Relaxed structures: amorphous Fe57Si17B14Ni12

A learned potential made each cell by melting and quenching, and DFT then relaxed it at 0 K.

A cell of the glass, with its volume free (14 B, 57 Fe, 12 Ni and 17 Si atoms), relaxed in r2SCAN:
100
Lattice="10.2436 0 0 0 10.2436 0 0 0 10.2436" pbc="T T T"
Si 8.536 3.045 0.125
B 4.289 4.974 0.098
Fe 8.746 5.463 0.329
Fe 5.802 9.13 0.308
Fe 6.617 1.52 0.544
B 4.608 0.667 0.815
B 2.237 7.466 0.817
Fe 0.404 1.366 0.899
Fe 4.625 2.872 0.955
Fe 8.4 9.809 1.04
Fe 2.277 3.462 1.559
Fe 0.756 8.831 1.65
Fe 3.26 9.423 1.562
Ni 5.509 5.187 1.691
Fe 0.898 5.9 1.669
Ni 3.349 5.942 1.682
Si 9.178 7.467 1.653
Ni 7.517 3.983 1.898
Si 5.049 7.751 2.039
B 7.071 8.585 1.974
Fe 10.07 3.482 2.072
Fe 8.335 1.551 2.222
Fe 7.274 6.51 2.364
Fe 5.796 0.011 2.51
B 10.049 0.314 2.577
Fe 3.602 1.422 2.683
Si 2.461 7.605 2.978
Fe 6.15 2.315 3.064
Ni 4.114 4.022 3.18
Fe 9.29 5.397 3.219
Si 1.276 1.881 3.266
Fe 8.671 9.189 3.407
Fe 2.112 5.305 3.705
Fe 0.264 7.429 3.761
Si 8.341 3.335 3.925
Fe 4.612 6.481 3.945
Fe 6.42 8.135 3.941
Fe 3.905 9.239 3.895
Fe 1.229 9.706 3.869
Fe 6.581 4.968 4.166
Ni 9.431 1.37 4.373
Ni 7.122 0.424 4.52
B 2.692 0.814 4.508
Fe 0.475 3.79 4.554
Si 8.305 6.882 4.619
Si 5.199 3.169 4.916
Fe 2.834 2.894 5.058
Fe 4.691 0.919 5.16
Fe 2.723 7.212 5.368
B 1.068 8.243 5.496
B 2.162 4.824 5.665
Fe 9.852 9.515 5.692
Fe 1.01 1.466 5.845
Fe 7.264 2.518 5.809
Fe 4.23 5.056 5.757
Fe 0.433 6.111 5.756
B 9.482 2.919 5.936
Fe 5.009 8.73 5.903
Si 7.412 8.894 5.923
Fe 8.633 4.868 5.991
Fe 6.457 6.591 6.101
Fe 2.499 9.706 6.12
B 4.496 6.893 6.554
Si 8.832 1.174 6.886
Si 6.477 4.386 6.923
Fe 6.331 0.432 6.968
Ni 1.082 3.789 7.045
B 3.127 3.814 6.972
B 4.271 0.056 7.117
Ni 4.911 2.819 7.091
Si 8.715 7.145 7.155
Fe 2.816 1.715 7.377
Si 2.371 5.916 7.421
Fe 0.899 7.933 7.547
Fe 8.712 9.311 7.764
Fe 0.859 0.095 7.897
Fe 3.465 8.133 7.851
Fe 8.998 3.452 7.968
Fe 6.075 8.047 8.125
Fe 4.721 5.577 8.247
Fe 10.104 5.629 8.234
Fe 6.932 2.347 8.429
Ni 7.527 5.708 8.358
B 3.017 10.169 8.357
Si 0.893 2.253 8.745
Fe 4.865 1.071 8.931
Fe 3.313 3.534 9.112
Si 7.129 10.175 9.115
Ni 9.073 1.177 9.224
Fe 8.207 7.84 9.645
Fe 2.388 5.796 9.704
Ni 2.022 8.943 9.674
Si 10.077 9.434 9.726
Ni 6.208 4.111 9.81
B 3.909 9.671 9.825
Fe 0.631 4.185 10.018
Fe 0.345 7.118 9.968
Si 6.297 6.424 10.137
Fe 4.145 7.481 10.057
Fe 2.683 1.321 10.202

A cell of the glass, with its volume free (14 B, 57 Fe, 12 Ni and 17 Si atoms), relaxed in r2SCAN:
100
Lattice="10.2684 0 0 0 10.2684 0 0 0 10.2684" pbc="T T T"
Fe 10.144 1.541 0.043
B 8.863 8.555 0.119
Fe 9.902 3.967 0.325
Fe 1.834 5.315 0.327
Ni 3.264 7.545 0.571
Fe 4.763 9.807 0.596
Fe 1.871 10.144 0.909
B 8.335 0.983 0.999
Fe 0.944 7.929 1.013
Fe 1.889 2.35 1.133
Fe 6.347 3.733 1.104
B 8.382 2.734 1.435
Si 6.801 6.028 1.42
Fe 4.123 3.05 1.524
Ni 9.595 9.808 1.514
Fe 4.201 5.423 1.626
Fe 6.443 1.42 1.686
Si 7.141 9.406 1.662
Fe 5.283 7.741 1.835
Fe 8.549 7.533 1.884
Si 0.098 5.861 1.952
Fe 8.424 4.712 2.075
Si 3.691 0.887 2.266
Fe 0.115 3.269 2.52
Si 2.255 4.249 2.525
Fe 3.069 8.784 2.758
Ni 8.864 1.452 2.94
Fe 2.141 6.572 2.869
B 7.242 3.01 2.956
Fe 0.989 0.335 3.148
Ni 5.566 9.995 3.256
Fe 6.203 4.941 3.38
Fe 0.161 8 3.382
Ni 5.245 2.417 3.556
Si 4.386 6.698 3.703
Si 8.598 6.34 3.811
Fe 8.322 9.371 3.75
Fe 2.489 2.267 3.925
Fe 6.561 7.637 4.03
Ni 3.876 4.465 4.1
Fe 8.54 3.898 4.41
Si 3.032 0.114 4.549
Fe 7.219 1.443 4.605
Si 0.148 2.384 4.611
Ni 1.282 4.463 4.661
B 10.074 9.308 4.936
B 7.079 5.667 5.041
B 6.606 9.607 5.019
Fe 1.742 8.548 5.133
Fe 4.51 8.671 5.052
B 4.11 2.814 5.259
Fe 2.684 6.414 5.28
Fe 0.057 6.416 5.37
Fe 6.071 3.682 5.55
Fe 5.083 0.849 5.63
Ni 0.97 0.626 5.698
B 2.988 1.7 5.94
Fe 8.064 7.558 5.918
Fe 5.413 6.412 5.965
Fe 8.554 10.148 6.02
B 10.059 4.25 6.079
Fe 8.901 2.315 6.34
Si 3.64 4.588 6.423
Fe 8.101 5.023 6.619
Fe 1.508 2.924 6.717
B 1.428 7.251 6.748
Ni 10.189 8.588 6.878
Fe 6.095 8.848 6.889
Ni 3.118 10.251 6.926
Fe 3.485 7.703 7.101
Fe 6.761 0.942 7.288
Fe 4.513 2.49 7.424
Fe 1.544 5.237 7.355
B 1.741 8.918 7.479
Si 7.148 3.186 7.666
Fe 5.527 4.85 7.73
Si 9.494 6.504 7.745
Si 6.843 6.761 7.967
Fe 1.018 0.946 8.108
Fe 9.629 3.73 8.097
Si 8.941 0.762 8.269
Fe 8.227 8.69 8.325
Si 4.841 0.097 8.417
Fe 1.342 7.237 8.837
Si 3.399 6.178 8.958
Fe 5.031 8.026 8.97
B 0.364 5.285 9.097
Si 1.443 3.279 9.162
Fe 2.812 9.207 9.192
B 5.944 3.687 9.342
Fe 7.731 4.954 9.349
Fe 3.028 1.433 9.402
Fe 0.196 9.327 9.357
Fe 3.806 3.884 9.576
Fe 7.806 2.355 9.738
Fe 7.018 10.245 9.687
Ni 5.354 1.873 9.807
Fe 5.448 5.748 9.894
Ni 9.421 6.575 10.07
Fe 6.994 7.757 10.225

A cell of the glass, with its volume free (14 B, 57 Fe, 12 Ni and 17 Si atoms), relaxed in r2SCAN:
100
Lattice="10.264 0 0 0 10.264 0 0 0 10.264" pbc="T T T"
Fe 9.098 6.242 0.101
B 4.45 8.46 0.199
Fe 6.01 9.774 0.178
Fe 7.919 3.931 0.574
B 5.593 1.392 0.665
Fe 7.807 1.211 0.844
Fe 1.912 1.258 1.006
Ni 9.953 2.438 1.018
B 7.174 5.762 1.157
Fe 8.82 9.267 1.177
Ni 5.447 4.687 1.295
Fe 5.706 7.294 1.262
Fe 4.127 2.594 1.364
Fe 2.539 5.697 1.433
B 6.319 2.784 1.51
Fe 3.936 10.242 1.503
Fe 3.121 7.932 1.617
Ni 1.701 3.588 1.758
B 1.817 9.547 1.791
Fe 9.772 4.898 2.103
Fe 8.125 7.194 2.093
Fe 0.458 7.868 2.08
Fe 0.086 0.309 2.536
Fe 6.022 0.877 2.518
Si 6.71 9.002 2.499
Fe 8.097 2.635 2.81
B 8.094 0.468 2.855
Si 3.641 4.172 2.972
Ni 7.23 5.019 3.104
Fe 4.661 6.314 3.138
Si 0.287 2.674 3.213
Fe 2.598 1.941 3.344
Ni 5.586 3.034 3.517
Fe 4.565 8.757 3.608
Fe 2.223 6.956 3.705
Fe 8.878 9.005 3.749
Fe 2.283 9.696 3.669
Si 9.105 6.444 3.923
Ni 1.58 4.566 4.067
B 0.543 8.181 4.212
Si 4.446 0.898 4.301
B 0.992 1.048 4.33
Fe 6.705 7.287 4.261
Fe 9.361 4.137 4.454
B 3.432 5.415 4.612
Fe 6.716 0.077 4.667
Fe 9.04 1.387 4.703
Si 7.221 3.133 5.14
Fe 3.52 3.249 5.207
Fe 5.437 4.92 5.265
B 5.59 8.612 5.353
Fe 0.232 9.829 5.427
Ni 0.442 6.456 5.452
Fe 4.183 7.114 5.614
Fe 1.04 2.673 5.688
Ni 2.09 8.284 5.707
Fe 2.569 0.822 5.798
Fe 8.557 7.908 5.813
B 8.489 9.995 5.908
B 0.279 4.627 6.103
Fe 8.285 5.44 6.07
Fe 2.482 5.176 6.41
Fe 5.07 1.874 6.553
Fe 4.194 9.474 6.572
Fe 9.069 3.216 6.743
Si 6.398 6.739 6.664
Fe 6.822 9.14 6.83
Fe 7.47 1.34 6.91
B 4.538 3.923 6.977
Si 0.191 8.054 7.118
Si 9.808 0.97 7.188
Fe 6.577 3.965 7.375
Fe 2.994 2.847 7.607
Fe 1.554 9.807 7.614
B 3.289 0.841 7.7
Fe 4.498 5.844 7.671
Si 0.897 3.726 7.895
Fe 0.13 5.915 7.932
Fe 2.645 7.523 7.938
Fe 8.253 7.179 8.061
Si 5.668 0.287 8.24
Si 8.525 4.667 8.611
Fe 5.478 7.944 8.635
Fe 1.37 1.517 8.805
Fe 7.964 10 8.894
Fe 8.909 2.309 9.007
Ni 2.417 5.279 8.971
Fe 3.541 9.53 9.047
Ni 4.588 3.979 9.184
Fe 6.462 2.427 9.328
Fe 6.517 5.677 9.404
Fe 9.856 8.354 9.36
Fe 4.056 1.517 9.526
Si 2.501 3.289 9.979
Ni 0.337 4.367 9.998
Si 4.197 6.261 10.015
Si 10.031 0.452 10.122
Si 1.19 6.803 10.129
Si 7.464 7.925 10.094
Ni 1.58 9.217 10.193

A cell of the glass, with its volume free (14 B, 57 Fe, 12 Ni and 17 Si atoms), relaxed in r2SCAN:
100
Lattice="10.2491 0 0 0 10.2491 0 0 0 10.2491" pbc="T T T"
Ni 9.469 2.713 0.038
Fe 1.48 7.24 0.001
Fe 4.636 0.703 0.121
Fe 2.831 9.258 0.214
Fe 7.537 7.074 0.409
Fe 5.697 8.798 0.414
Si 1.205 3.762 0.692
Ni 7.252 1.8 0.772
Ni 3.024 5.393 0.818
Fe 5.496 6.128 0.87
B 4.652 4.146 0.985
Ni 0.369 9.457 1.07
Fe 8.002 9.243 1.221
Si 9.702 7.338 1.275
Si 2.816 1.179 1.444
Si 9.133 0.998 1.697
Fe 3.59 7.59 1.825
Fe 4.945 2.272 1.953
Ni 0.768 5.573 2.018
Fe 6.531 4.006 2.145
Fe 8.389 5.524 2.094
B 1.407 7.743 2.063
Fe 9.579 3.532 2.223
Fe 2.911 3.575 2.426
Fe 4.447 9.99 2.443
Fe 0.871 1.647 2.459
B 8.001 7.504 2.541
B 7.729 2.43 2.664
Fe 5.93 7.951 2.696
Fe 6.858 0.386 2.858
Fe 4.616 5.245 2.887
Fe 1.93 9.603 2.957
Fe 2.229 6.366 3.562
Fe 9.966 7.488 3.559
Ni 9.718 9.931 3.585
B 7.959 3.934 3.661
B 5.118 1.286 3.759
Fe 3.049 1.632 3.826
B 4.786 3.135 3.839
Fe 7.261 6.031 4.063
Si 3.595 8.6 4.131
Fe 9.159 2.14 4.197
Fe 1.275 3.447 4.212
Fe 9.728 5.011 4.273
Fe 7.774 8.378 4.39
Fe 6.769 2.272 4.513
Ni 4.752 6.792 4.626
Si 0.935 1.013 4.845
Fe 3.42 4.503 4.848
Fe 5.649 9.656 4.798
Si 8.065 0.27 5.1
Fe 5.809 4.506 5.265
B 9.577 8.482 5.348
Fe 1.505 9.044 5.43
Ni 4.673 2.15 5.647
Ni 0.549 6.718 5.691
Si 3.363 0.297 5.848
Fe 8.111 3.993 5.773
Si 2.73 6.898 5.752
Si 6.302 7.41 6.067
Fe 0.007 2.876 6.306
Fe 8.449 6.491 6.315
Fe 2.355 2.378 6.427
B 9.965 4.959 6.439
Fe 4.217 8.553 6.542
Fe 1.841 4.749 6.577
Si 6.056 0.635 6.699
Fe 8.295 1.528 7.032
Si 4.19 3.851 7.127
Fe 8.094 9.181 7.124
Fe 4.311 6.135 7.159
Fe 0.343 0.579 7.295
Si 0.065 8.361 7.256
Fe 6.475 2.962 7.448
Fe 6.541 5.312 7.517
Fe 2.211 7.834 8.009
Fe 2.502 10.24 8.014
Ni 4.39 1.718 8.079
Fe 8.806 4.083 8.089
Ni 0.285 6.092 8.074
Ni 6.218 7.768 8.338
B 2.426 1.982 8.424
B 9.673 2.153 8.378
Fe 1.037 3.464 8.563
Si 8.263 6.359 8.641
Si 4.553 9.421 8.633
Si 2.481 5.419 8.824
Fe 6.666 0.381 8.906
B 7.907 2.289 9.026
Fe 4.843 4.783 9.234
B 0.949 9.405 9.258
Fe 9.068 0.302 9.438
Fe 9.559 8.157 9.378
B 7.615 8.847 9.382
Fe 4.018 7.189 9.488
Si 5.663 2.687 9.777
Fe 1.192 1.234 9.873
Fe 7.302 4.458 10.046
Fe 3.252 2.976 10.067
Fe 9.715 5.309 10.19
